Relaxed structures: F-43m BeTe(110) on R-3c Cr2O3(01-12)

5 cells of BeTe(110) on 4 of Cr2O3(01-12), with [001] along [01-1-1]; the film is strained by −0.9% and −5.0% in the plane and +2.2% along its normal. The learned potential PET-MAD placed the film on the substrate, for up to three pairs of terminations. DFT then relaxed up to 6 Å on each side of the interface, with the rest of the substrate held and the rest of the film rigid, and the same atoms of each slab alone.

The interface (50 Be, 80 Cr, 120 O and 50 Te atoms), relaxed in r2SCAN+rVV10:
300
Lattice="0 5.364 0 -19.7721 0 0 0 0 51.2" pbc="T T F"
O -18.041 1.158 6.767
O -13.098 1.158 6.767
O -8.155 1.158 6.767
O -3.212 1.158 6.767
O -19.027 3.84 6.767
O -14.084 3.84 6.767
O -9.141 3.84 6.767
O -4.198 3.84 6.767
Cr -19.615 0.255 7.185
Cr -14.672 0.255 7.185
Cr -9.729 0.255 7.185
Cr -4.786 0.255 7.185
Cr -17.454 2.937 7.186
Cr -12.511 2.937 7.186
Cr -7.567 2.937 7.186
Cr -2.624 2.937 7.186
O -15.788 1.758 7.743
O -10.845 1.758 7.743
O -5.902 1.758 7.743
O -0.959 1.758 7.743
O -16.338 4.441 7.742
O -11.395 4.441 7.742
O -6.452 4.441 7.742
O -1.509 4.441 7.742
Cr -17.266 0.574 8.557
Cr -12.323 0.574 8.557
Cr -7.38 0.574 8.557
Cr -2.437 0.574 8.557
Cr -14.861 3.255 8.556
Cr -9.918 3.255 8.556
Cr -4.975 3.255 8.556
Cr -0.032 3.255 8.556
O -18.07 2.498 8.998
O -13.127 2.498 8.998
O -8.184 2.498 8.998
O -3.241 2.498 8.998
O -18.999 5.18 8.998
O -14.056 5.18 8.998
O -9.113 5.18 8.998
O -4.17 5.18 8.998
O -16.537 0.728 10.337
O -11.594 0.728 10.337
O -6.651 0.728 10.337
O -1.708 0.728 10.337
O -15.591 3.41 10.336
O -10.648 3.41 10.336
O -5.705 3.41 10.336
O -0.762 3.41 10.336
Cr -17.302 2.636 10.732
Cr -12.359 2.636 10.732
Cr -7.416 2.636 10.732
Cr -2.473 2.636 10.732
Cr -19.77 5.317 10.73
Cr -14.827 5.317 10.73
Cr -9.884 5.317 10.73
Cr -4.941 5.317 10.73
O -18.821 1.416 11.489
O -13.878 1.416 11.489
O -8.935 1.416 11.489
O -3.992 1.416 11.489
O -18.252 4.098 11.489
O -13.309 4.098 11.489
O -8.366 4.098 11.489
O -3.423 4.098 11.489
Cr -17.301 0.296 12.193
Cr -12.358 0.296 12.193
Cr -7.415 0.296 12.193
Cr -2.471 0.296 12.193
Cr -14.829 2.978 12.193
Cr -9.886 2.978 12.193
Cr -4.943 2.978 12.193
Cr 0 2.978 12.193
O -16.54 2.116 12.604
O -11.597 2.116 12.604
O -6.654 2.116 12.604
O -1.711 2.116 12.604
O -15.589 4.798 12.604
O -10.646 4.798 12.604
O -5.703 4.798 12.604
O -0.76 4.798 12.604
O -18.061 0.311 13.999
O -13.118 0.311 13.999
O -8.175 0.311 13.999
O -3.232 0.311 13.999
O -19.012 2.993 13.999
O -14.069 2.993 13.999
O -9.126 2.993 13.999
O -4.183 2.993 13.999
Cr -17.301 2.131 14.41
Cr -12.358 2.131 14.41
Cr -7.415 2.131 14.41
Cr -2.471 2.131 14.41
Cr -14.829 4.813 14.41
Cr -9.886 4.813 14.41
Cr -4.943 4.813 14.41
Cr 0 4.813 14.41
O -15.78 1.011 15.114
O -10.837 1.011 15.114
O -5.894 1.011 15.114
O -0.951 1.011 15.114
O -16.35 3.693 15.114
O -11.407 3.693 15.114
O -6.463 3.693 15.114
O -1.52 3.693 15.114
Cr -14.829 2.573 15.817
Cr -9.886 2.573 15.817
Cr -4.943 2.573 15.817
Cr 0 2.573 15.817
Cr -17.301 5.255 15.817
Cr -12.358 5.255 15.817
Cr -7.415 5.255 15.817
Cr -2.471 5.255 15.817
O -18.061 1.712 16.229
O -13.118 1.712 16.229
O -8.175 1.712 16.229
O -3.232 1.712 16.229
O -19.012 4.394 16.229
O -14.069 4.394 16.229
O -9.126 4.394 16.229
O -4.183 4.394 16.229
O -15.589 2.588 17.623
O -10.646 2.588 17.623
O -5.703 2.588 17.623
O -0.76 2.588 17.623
O -16.54 5.27 17.623
O -11.597 5.27 17.623
O -6.654 5.27 17.623
O -1.711 5.27 17.623
Cr -17.301 1.727 18.035
Cr -12.358 1.727 18.035
Cr -7.415 1.727 18.035
Cr -2.471 1.727 18.035
Cr -14.829 4.409 18.035
Cr -9.886 4.409 18.035
Cr -4.943 4.409 18.035
Cr 0 4.409 18.035
O -18.82 0.608 18.735
O -13.878 0.604 18.74
O -8.931 0.602 18.737
O -3.994 0.605 18.734
O -18.253 3.287 18.738
O -13.312 3.289 18.743
O -8.363 3.291 18.731
O -3.426 3.287 18.731
Cr -14.828 2.163 19.444
Cr -9.877 2.171 19.436
Cr -4.946 2.166 19.438
Cr -0.015 2.166 19.441
Cr -7.401 4.848 19.429
Cr -2.469 4.846 19.429
Cr -17.307 4.857 19.425
Cr -12.351 4.854 19.439
O -16.529 1.304 19.847
O -11.583 1.312 19.817
O -6.653 1.305 19.833
O -1.717 1.302 19.844
O -0.775 3.983 19.835
O -15.607 3.968 19.853
O -10.639 3.982 19.881
O -5.699 3.983 19.867
O -19.04 2.173 21.247
O -9.139 2.193 21.25
O -8.186 4.835 21.219
O -3.259 4.823 21.222
O -18.075 4.856 21.209
O -13.137 4.878 21.22
O -14.095 2.221 21.288
O -4.22 2.178 21.253
Cr -12.345 1.358 21.627
Cr -14.867 4.028 21.609
Cr -17.309 1.343 21.692
Cr -7.442 1.315 21.651
Cr -2.522 1.306 21.669
Cr -9.893 3.976 21.685
Cr -4.97 3.966 21.684
Cr -0.045 3.988 21.674
O -10.82 0.212 22.31
O -5.921 0.174 22.335
O -6.49 2.878 22.35
O -15.792 0.178 22.409
O -1.011 0.181 22.392
O -11.382 2.903 22.405
O -1.571 2.875 22.368
O -16.297 2.903 22.48
Cr -17.465 4.437 22.985
Cr -7.455 4.468 22.975
Cr -2.567 4.455 22.995
Cr -14.764 1.621 23.105
Cr -9.855 1.717 23.088
Cr -5.004 1.708 23.072
Cr -0.017 1.765 23.053
Cr -12.314 4.543 23.058
O -18.134 0.832 23.325
O -3.362 0.806 23.346
O -13.084 0.944 23.332
O -8.215 0.823 23.357
O -19.066 3.556 23.416
O -4.202 3.548 23.61
O -8.99 3.509 23.656
O -12.744 4.021 24.644
Be -8.664 3.114 25.151
Be -4.238 3.28 25.174
Te -6.303 2 25.525
Te -2.091 2.012 25.628
Te -10.51 1.7 25.731
Be -12.467 3.146 25.81
Te -14.462 1.739 25.86
Te -18.183 1.876 26.033
Be -0.278 3.149 26.45
Be -16.265 2.971 26.556
Te -8.259 4.538 27.595
Te -4.28 4.665 27.562
Be -6.3 0.638 27.661
Be -10.239 0.486 27.819
Be -2.383 0.76 27.786
Te -12.249 4.505 27.894
Be -14.184 0.512 27.969
Te -0.396 4.78 28.05
Be -18.156 0.669 28.081
Te -16.21 4.657 28.105
Te -10.213 1.902 29.847
Te -6.286 1.933 29.793
Be -8.253 3.331 29.778
Be -4.356 3.4 29.764
Te -14.178 1.93 29.928
Te -2.404 1.992 29.884
Be -12.186 3.272 29.937
Te -18.184 2.008 30.021
Be -16.162 3.255 30.027
Be -0.422 3.32 29.967
Be -18.163 0.636 31.94
Be -14.208 0.636 31.94
Be -10.254 0.636 31.94
Be -6.299 0.636 31.94
Be -2.345 0.636 31.94
Te -16.185 4.636 31.939
Te -12.231 4.636 31.939
Te -8.277 4.636 31.939
Te -4.322 4.636 31.939
Te -0.368 4.636 31.939
Te -18.163 1.954 33.979
Te -14.208 1.954 33.979
Te -10.254 1.954 33.979
Te -6.299 1.954 33.979
Te -2.345 1.954 33.979
Be -16.186 3.318 33.98
Be -12.231 3.318 33.98
Be -8.277 3.318 33.98
Be -4.322 3.318 33.98
Be -0.368 3.318 33.98
Be -18.163 0.636 36.019
Be -14.208 0.636 36.019
Be -10.254 0.636 36.019
Be -6.299 0.636 36.019
Be -2.345 0.636 36.019
Te -16.185 4.636 36.019
Te -12.231 4.636 36.019
Te -8.277 4.636 36.019
Te -4.322 4.636 36.019
Te -0.368 4.636 36.019
Te -18.163 1.954 38.058
Te -14.208 1.954 38.058
Te -10.254 1.954 38.058
Te -6.299 1.954 38.058
Te -2.345 1.954 38.058
Be -16.186 3.318 38.059
Be -12.231 3.318 38.059
Be -8.277 3.318 38.059
Be -4.322 3.318 38.059
Be -0.368 3.318 38.059
Be -18.162 0.623 40.061
Be -14.207 0.623 40.061
Be -10.253 0.623 40.061
Be -6.298 0.623 40.061
Be -2.344 0.623 40.061
Te -16.184 4.622 40.103
Te -12.23 4.622 40.103
Te -8.275 4.622 40.103
Te -4.321 4.622 40.103
Te -0.367 4.622 40.103
Te -18.16 1.944 42.088
Te -14.206 1.944 42.088
Te -10.251 1.944 42.088
Te -6.297 1.944 42.088
Te -2.342 1.944 42.088
Be -16.184 3.333 42.203
Be -12.229 3.333 42.203
Be -8.275 3.333 42.203
Be -4.321 3.333 42.203
Be -0.366 3.333 42.203
Be -18.159 0.208 43.69
Be -14.205 0.208 43.69
Be -10.25 0.208 43.69
Be -6.296 0.208 43.69
Be -2.342 0.208 43.69
Te -16.182 4.487 44.361
Te -12.228 4.487 44.361
Te -8.273 4.487 44.361
Te -4.319 4.487 44.361
Te -0.364 4.487 44.361

The strained slab of F-43m BeTe(110) alone (50 Be and 50 Te atoms), relaxed in r2SCAN+rVV10:
100
Lattice="0 5.364 0 -19.7721 0 0 0 0 32" pbc="T T F"
Te -18.118 1.754 6.639
Te -14.165 1.753 6.639
Te -10.21 1.755 6.637
Te -6.255 1.754 6.638
Te -2.3 1.755 6.638
Be -16.141 2.84 7.311
Be -12.189 2.839 7.309
Be -8.232 2.841 7.31
Be -4.278 2.84 7.31
Be -0.323 2.84 7.309
Be -18.12 0.599 8.796
Be -14.166 0.598 8.796
Be -10.214 0.599 8.795
Be -6.256 0.599 8.795
Be -2.302 0.599 8.796
Te -16.143 4.574 8.911
Te -12.189 4.574 8.91
Te -8.235 4.576 8.91
Te -4.278 4.575 8.911
Te -0.325 4.575 8.91
Te -18.12 1.89 10.896
Te -14.166 1.889 10.895
Te -10.212 1.89 10.894
Te -6.257 1.89 10.895
Te -2.303 1.89 10.895
Be -16.143 3.256 10.939
Be -12.19 3.256 10.939
Be -8.235 3.256 10.938
Be -4.28 3.256 10.938
Be -0.326 3.257 10.938
Be -18.121 0.584 12.942
Be -14.167 0.584 12.942
Be -10.212 0.584 12.942
Be -6.258 0.584 12.942
Be -2.304 0.584 12.942
Te -16.144 4.584 12.942
Te -12.19 4.584 12.942
Te -8.235 4.584 12.942
Te -4.281 4.584 12.942
Te -0.326 4.584 12.942
Te -18.121 1.902 14.981
Te -14.167 1.902 14.981
Te -10.212 1.902 14.981
Te -6.258 1.902 14.981
Te -2.304 1.902 14.981
Be -16.144 3.266 14.982
Be -12.19 3.266 14.982
Be -8.235 3.266 14.982
Be -4.281 3.266 14.982
Be -0.326 3.266 14.982
Be -18.121 0.584 17.021
Be -14.167 0.584 17.021
Be -10.212 0.584 17.021
Be -6.258 0.584 17.021
Be -2.304 0.584 17.021
Te -16.144 4.584 17.021
Te -12.19 4.584 17.021
Te -8.235 4.584 17.021
Te -4.281 4.584 17.021
Te -0.326 4.584 17.021
Te -18.121 1.902 19.06
Te -14.167 1.902 19.06
Te -10.212 1.902 19.06
Te -6.258 1.902 19.06
Te -2.304 1.902 19.06
Be -16.144 3.266 19.061
Be -12.19 3.266 19.061
Be -8.235 3.266 19.061
Be -4.281 3.266 19.061
Be -0.326 3.266 19.061
Be -18.12 0.57 21.063
Be -14.166 0.57 21.063
Be -10.211 0.57 21.063
Be -6.257 0.57 21.063
Be -2.303 0.57 21.063
Te -16.143 4.57 21.106
Te -12.188 4.57 21.106
Te -8.234 4.57 21.106
Te -4.28 4.57 21.106
Te -0.325 4.57 21.106
Te -18.119 1.892 23.09
Te -14.164 1.892 23.09
Te -10.21 1.892 23.09
Te -6.256 1.892 23.09
Te -2.301 1.892 23.09
Be -16.142 3.28 23.205
Be -12.188 3.28 23.205
Be -8.234 3.28 23.205
Be -4.279 3.28 23.205
Be -0.325 3.28 23.205
Be -18.118 0.155 24.692
Be -14.164 0.155 24.692
Be -10.209 0.155 24.692
Be -6.255 0.155 24.692
Be -2.3 0.155 24.692
Te -16.141 4.435 25.363
Te -12.186 4.435 25.363
Te -8.232 4.435 25.363
Te -4.277 4.435 25.363
Te -0.323 4.435 25.363
